Computed properties of Nb4N3 (R-3m)

Nb4N3 was derived from Ti4N3 (R-3m; itself a constructed crystal) by replacing Ti by Nb.

r2SCAN: meta-GGA DFT (our DFT code), gave the structure
HSE06: hybrid DFT (our DFT code), relaxed for itself
PBEsol: plane-wave DFT (our DFT code), relaxed for itself

Computing times, on virtual CPUs of a shared Intel Xeon server
Method | k-points | One run
r2SCAN (our DFT code) | 14×14×14 | 2.7 min on 1 CPU
r2SCAN (VASP) | 14×14×14 | not given
PBEsol (our DFT code) | 14×14×14 | 2.3 min on 1 CPU
r2SCAN+SOC (our DFT code) | 14×14×14 | 2.9 min on 2 CPUs
HSE06 (our DFT code) | 11×11×11 | 63 s on 12 CPUs
One run is the wall time to compute the 7-atom cell from scratch, at fixed geometry with those k-points, plus any analysis of its bands, orbitals and charges, which differs between methods.

A machine-learned potential finds that this structure, once disturbed, distorts and gains at least 7 meV per atom. HSE06 tends to make a metal's bands too wide and its moments too large, so a GGA is often nearer to measurement. The density of states is a broadened average over interpolated bands, and can be 20% or more from the value at the Fermi level itself.

The crystal is trigonal (R-3m). Its primitive cell in extended XYZ format, in Å:
7
Lattice="-3.1042 0 0 1.5521 -2.6883 0 1.5521 0.8961 10.0592" pbc="T T T"
N 0 0 0
N -1.552 -0.896 2.6
N 1.552 -0.896 7.459
Nb 0 0 3.804
Nb 0 -1.792 6.255
Nb 0 0 8.76
Nb 0 -1.792 1.299

Formation energy (eV/atom): r2SCAN gives −1.015, HSE06 gives −0.971, PBEsol gives −1.055
Volume per atom (Å³): r2SCAN gives 11.99, HSE06 gives 11.76, PBEsol gives 11.76
Bulk modulus (GPa): PBEsol gives 288
Density of states at E_F (states/eV per atom): r2SCAN gives 0.44, HSE06 gives 0.34, PBEsol gives 0.45
Shear modulus (GPa): PBEsol gives 126
Debye temperature from elasticity (K): PBEsol gives 568

It has no band gap in r2SCAN, and the states at the Fermi level are mainly Nb d. It has none in HSE06 either. The machine-learned potential PET-MAD-S 1.6 disagrees on the shear modulus, giving 72 GPa.

At 0 K, PBEsol finds no imaginary vibration at the zone centre, though the machine-learned potential PET-MAD-S 1.6 finds it unstable, with imaginary vibration in a supercell of 28 atoms (down to 244i cm⁻¹).